Relaxed structures from a DFT study of the reaction O-H* + HfCl4 → O-HfCl3* + HCl (first ligand exchange) on 4H-SiC(0001), with one OH on each top Si atom

They can include metastable forms and reference structures, such as a clean host or a free molecule. Learned potentials proposed many of the starting structures, and made any amorphous part.

A slab (C48Cl3H23HfO12Si48), relaxed in r2SCAN+rVV10 with the first 36 atoms held:
135
Lattice="10.6518 0 0 -5.3259 9.2248 0 0 0 30" pbc="T T F"
H 0 0 6
H 5.326 0 6
H 2.663 1.538 6
H 7.989 1.538 6
H 0 3.075 6
H 5.326 3.075 6
H -2.663 4.613 6
H 2.663 4.613 6
H 0 6.15 6
H 5.326 6.15 6
H -2.663 7.688 6
H 2.663 7.688 6
C 0 0 7.098
C 5.326 0 7.098
C 2.663 1.537 7.098
C 7.989 1.537 7.098
C 0 3.075 7.098
C 5.326 3.075 7.098
C -2.663 4.612 7.098
C 2.663 4.612 7.098
C 0 6.15 7.098
C 5.326 6.15 7.098
C -2.663 7.687 7.098
C 2.663 7.687 7.098
Si 3.551 0 7.729
Si 8.877 0 7.729
Si 0.888 1.537 7.729
Si 6.214 1.537 7.729
Si -1.775 3.075 7.729
Si 3.551 3.075 7.729
Si 0.888 4.612 7.729
Si 6.213 4.612 7.729
Si -1.775 6.15 7.729
Si 3.551 6.15 7.729
Si -4.438 7.687 7.729
Si 0.888 7.687 7.729
C 3.552 0 9.617
C 8.877 -0.001 9.617
C 0.888 1.537 9.615
C 6.212 1.538 9.616
C -1.775 3.074 9.616
C 3.55 3.075 9.617
C 0.888 4.614 9.616
C 6.213 4.614 9.615
C 3.55 6.15 9.617
C -1.776 6.151 9.616
C -4.438 7.687 9.617
C 0.889 7.687 9.617
Si 2.662 1.536 10.246
Si 7.987 1.536 10.242
Si 0.002 3.076 10.241
Si 5.325 3.077 10.245
Si -2.664 4.613 10.242
Si 2.663 4.612 10.248
Si -0.001 6.151 10.245
Si 5.325 6.151 10.248
Si -2.662 7.69 10.248
Si 2.665 7.686 10.249
Si -5.325 9.223 10.246
Si 0.002 9.223 10.246
C 0 0 12.131
C 2.663 1.535 12.129
C 7.985 1.535 12.126
C 0.004 3.076 12.122
C 5.325 3.078 12.126
C 2.663 4.612 12.132
C 7.987 4.612 12.123
C -0.002 6.151 12.127
C 5.325 6.153 12.131
C -2.662 7.692 12.131
C 2.666 7.684 12.135
C 0.003 9.223 12.13
Si -0.889 1.541 12.742
Si 1.774 0.001 12.773
Si 4.441 1.538 12.758
Si 1.781 3.073 12.763
Si 7.099 3.077 12.757
Si -0.891 4.613 12.752
Si 4.438 4.616 12.772
Si 1.771 6.147 12.768
Si -3.55 6.153 12.759
Si -0.887 7.688 12.771
Si 4.441 7.689 12.778
Si 1.777 9.218 12.767
C -0.893 1.548 14.629
C 4.446 1.537 14.634
C -0.892 4.609 14.64
C -3.546 6.153 14.637
C 1.772 0.003 14.674
C 1.778 3.067 14.664
C 7.101 3.073 14.653
C 4.437 4.617 14.666
C 1.765 6.145 14.651
C -0.884 7.692 14.667
C 4.445 7.695 14.678
C 1.786 9.215 14.67
Si 7.992 1.536 15.212
Si -0.004 3.078 15.206
Si -0.005 0.021 15.279
Si 5.336 0.006 15.277
Si 2.689 1.533 15.27
Si 5.327 3.074 15.264
Si 2.655 4.615 15.281
Si 7.981 4.623 15.264
Si -0.006 6.145 15.277
Si 5.338 6.157 15.28
Si -2.658 7.684 15.271
Si 2.665 7.66 15.29
O 5.449 0.052 16.913
O -0.082 0.216 16.896
O 8.088 1.543 16.913
O 2.95 1.554 16.893
O -0.08 3.023 16.907
O 5.445 3.056 16.91
O 2.567 4.561 16.918
O 7.862 4.776 16.884
O -0.016 6.013 16.918
O 5.384 6.241 16.923
O 2.599 7.428 16.9
O -2.53 7.687 16.916
H 7.215 1.636 17.341
H 0.137 3.884 17.319
H 2.601 5.442 17.328
H 5.855 5.499 17.332
H 4.609 0.211 17.366
H 4.61 2.844 17.354
H -0.758 6.454 17.356
H -3.337 7.457 17.397
H 2.249 1.552 17.565
H 8.169 4.136 17.55
H 3.009 7.988 17.576
Hf -0.773 1.377 18.334
Cl -1.876 3.266 19.4
Cl 1.261 1.547 19.531
Cl 3.431 8.922 19.551

A slab (C48Cl3H23HfO12Si48), relaxed in r2SCAN+rVV10 with the first 36 atoms held:
135
Lattice="10.6518 0 0 -5.3259 9.2248 0 0 0 30" pbc="T T F"
H 0 0 6
H 5.326 0 6
H 2.663 1.538 6
H 7.989 1.538 6
H 0 3.075 6
H 5.326 3.075 6
H -2.663 4.613 6
H 2.663 4.613 6
H 0 6.15 6
H 5.326 6.15 6
H -2.663 7.688 6
H 2.663 7.688 6
C 0 0 7.098
C 5.326 0 7.098
C 2.663 1.537 7.098
C 7.989 1.537 7.098
C 0 3.075 7.098
C 5.326 3.075 7.098
C -2.663 4.612 7.098
C 2.663 4.612 7.098
C 0 6.15 7.098
C 5.326 6.15 7.098
C -2.663 7.687 7.098
C 2.663 7.687 7.098
Si 3.551 0 7.729
Si 8.876 0 7.729
Si 0.888 1.537 7.729
Si 6.214 1.537 7.729
Si -1.775 3.075 7.729
Si 3.551 3.075 7.729
Si 0.888 4.612 7.729
Si 6.214 4.612 7.729
Si -1.775 6.15 7.729
Si 3.551 6.15 7.729
Si -4.438 7.687 7.729
Si 0.888 7.687 7.729
C 3.551 0 9.616
C 8.877 0 9.617
C 0.887 1.537 9.617
C 6.214 1.538 9.616
C -1.774 3.075 9.616
C 3.551 3.074 9.618
C 0.888 4.612 9.617
C 6.215 4.612 9.617
C 3.551 6.15 9.616
C -1.775 6.151 9.618
C -4.439 7.688 9.617
C 0.888 7.687 9.616
Si 0 0 10.249
Si 5.326 0 10.244
Si 2.662 1.535 10.247
Si 7.99 1.538 10.244
Si 0 3.076 10.246
Si 5.327 3.075 10.246
Si -2.662 4.612 10.246
Si 2.664 4.613 10.246
Si 0.001 6.149 10.246
Si 5.326 6.149 10.246
Si -2.664 7.689 10.247
Si 2.664 7.686 10.244
C 5.325 0 12.126
C 10.65 0 12.136
C 2.66 1.534 12.13
C 7.99 1.538 12.128
C 0.002 3.077 12.129
C 5.328 3.075 12.129
C -2.66 4.61 12.129
C 2.666 4.614 12.129
C 5.328 6.148 12.129
C 0.002 6.15 12.129
C -2.666 7.69 12.13
C 2.664 7.686 12.127
Si 1.77 0 12.78
Si 7.101 0 12.754
Si -0.887 1.542 12.765
Si 4.435 1.538 12.76
Si 1.779 3.075 12.762
Si 7.103 3.074 12.764
Si -0.885 4.614 12.768
Si 4.441 4.611 12.767
Si -3.547 6.149 12.762
Si 1.777 6.15 12.764
Si -0.891 7.687 12.76
Si 4.439 7.683 12.764
C 7.105 -0.001 14.647
C 4.436 1.538 14.643
C 1.786 3.078 14.644
C -3.539 6.145 14.644
C -0.889 7.688 14.644
C 1.766 -0.001 14.685
C -0.885 1.549 14.658
C 7.11 3.071 14.662
C -0.877 4.619 14.662
C 4.449 4.607 14.661
C 1.784 6.152 14.662
C 4.441 7.677 14.657
Si 5.321 0.001 15.248
Si 8 1.534 15.241
Si 2.674 7.69 15.241
Si 10.636 0 15.292
Si 2.672 1.543 15.273
Si 0.024 3.087 15.263
Si 5.338 3.065 15.267
Si -2.644 4.613 15.272
Si 2.682 4.61 15.271
Si 5.35 6.14 15.263
Si 0.012 6.163 15.268
Si -2.654 7.68 15.273
O 5.436 0.006 16.876
O 10.47 0 16.904
O 8.053 1.465 16.937
O 2.82 1.571 16.915
O 5.507 3.023 16.909
O 0.253 3.105 16.89
O -2.51 4.58 16.911
O 2.815 4.635 16.91
O 5.579 6.125 16.889
O 0.181 6.215 16.91
O -2.509 7.644 16.915
O 2.727 7.754 16.937
H 7.196 1.706 17.343
H 1.876 7.489 17.342
H 4.62 0.039 17.39
H 2.003 1.741 17.406
H 4.684 2.903 17.405
H 1.98 4.541 17.389
H 7.304 4.638 17.391
H -0.636 6.382 17.401
H -3.322 7.439 17.398
H -0.492 3.113 17.506
H 4.837 6.137 17.509
Hf 9.149 0.001 18.388
Cl 7.022 0.014 19.494
Cl -0.583 1.812 19.591
Cl 4.719 7.399 19.588

A slab (C48Cl3H23HfO12Si48), relaxed in r2SCAN+rVV10 with the first 36 atoms held:
135
Lattice="10.6518 0 0 -5.3259 9.2248 0 0 0 30" pbc="T T F"
H 0 0 6
H 5.326 0 6
H 2.663 1.538 6
H 7.989 1.538 6
H 0 3.075 6
H 5.326 3.075 6
H -2.663 4.613 6
H 2.663 4.613 6
H 0 6.15 6
H 5.326 6.15 6
H -2.663 7.688 6
H 2.663 7.688 6
C 0 0 7.098
C 5.326 0 7.098
C 2.663 1.537 7.098
C 7.989 1.537 7.098
C 0 3.075 7.098
C 5.326 3.075 7.098
C -2.663 4.612 7.098
C 2.663 4.612 7.098
C 0 6.15 7.098
C 5.326 6.15 7.098
C -2.663 7.687 7.098
C 2.663 7.687 7.098
Si 3.551 0 7.729
Si 8.877 0 7.729
Si 0.888 1.537 7.729
Si 6.214 1.537 7.729
Si -1.775 3.075 7.729
Si 3.551 3.075 7.729
Si 0.888 4.612 7.729
Si 6.213 4.612 7.729
Si -1.775 6.15 7.729
Si 3.551 6.15 7.729
Si -4.438 7.687 7.729
Si 0.888 7.687 7.729
C 3.551 -0.001 9.616
C 8.877 0.001 9.617
C 0.887 1.538 9.617
C 6.215 1.538 9.616
C -1.775 3.076 9.618
C 3.55 3.073 9.616
C 0.887 4.611 9.616
C 6.215 4.612 9.616
C 3.552 6.15 9.616
C -1.776 6.151 9.617
C -4.439 7.689 9.617
C 0.887 7.687 9.615
Si 0 0.003 10.248
Si 5.327 0.001 10.243
Si 2.662 1.535 10.246
Si 7.991 1.539 10.249
Si -0.002 3.074 10.25
Si 5.326 3.075 10.244
Si -2.662 4.613 10.248
Si 2.663 4.612 10.243
Si -0.001 6.148 10.245
Si 5.328 6.149 10.243
Si -2.664 7.688 10.247
Si 2.662 7.687 10.241
C -0.001 0.002 12.135
C 5.328 0.002 12.125
C 2.661 1.533 12.128
C 7.991 1.539 12.134
C -0.002 3.074 12.134
C 5.324 3.075 12.126
C -2.661 4.613 12.133
C 2.663 4.611 12.124
C 0 6.148 12.128
C 5.33 6.149 12.126
C -2.663 7.689 12.132
C 2.661 7.687 12.124
Si 4.438 7.686 12.748
Si 7.102 0.003 12.759
Si -0.887 1.539 12.783
Si 4.436 1.538 12.761
Si 1.776 3.071 12.76
Si 7.098 3.077 12.765
Si -0.886 4.612 12.774
Si 4.437 4.612 12.756
Si 1.775 6.147 12.756
Si -3.545 6.15 12.767
Si -0.885 7.689 12.758
Si -3.554 9.223 12.776
C 1.781 3.069 14.639
C 7.095 3.077 14.649
C 4.438 4.616 14.647
C -0.879 7.693 14.638
C 4.435 7.679 14.634
C -0.886 1.537 14.687
C 4.439 1.537 14.651
C -0.884 4.615 14.67
C 1.78 6.146 14.651
C -3.545 6.153 14.669
C -3.556 9.22 14.677
C 1.781 9.223 14.654
Si 5.326 6.151 15.221
Si 2.669 7.684 15.214
Si 5.335 0.003 15.259
Si 2.67 1.536 15.266
Si 7.985 1.546 15.281
Si 0.013 3.072 15.285
Si 5.326 3.077 15.267
Si 2.66 4.598 15.265
Si 7.987 4.607 15.282
Si 0.008 6.16 15.263
Si -2.638 7.69 15.278
Si 5.318 9.209 15.294
O 5.477 0.03 16.902
O 2.824 1.524 16.911
O 8.011 1.596 16.915
O 0.05 3.005 16.926
O 5.353 3.136 16.915
O 2.556 4.437 16.886
O 7.905 4.662 16.922
O 0.152 6.222 16.909
O 5.268 6.227 16.911
O 2.755 7.647 16.913
O -2.37 7.668 16.897
O 5.255 9.026 16.906
H 4.522 2.857 17.328
H 0.581 3.707 17.332
H 1.915 7.359 17.324
H 4.636 0.039 17.38
H 7.204 1.311 17.368
H 2.008 1.647 17.415
H 8.085 3.822 17.369
H 5.607 5.428 17.354
H -0.662 6.509 17.352
H 2.892 5.059 17.561
H -3.071 7.644 17.572
Hf 4.504 7.917 18.355
Cl 3.427 5.967 19.37
Cl -4.084 7.639 19.503
Cl 8.784 0.27 19.71
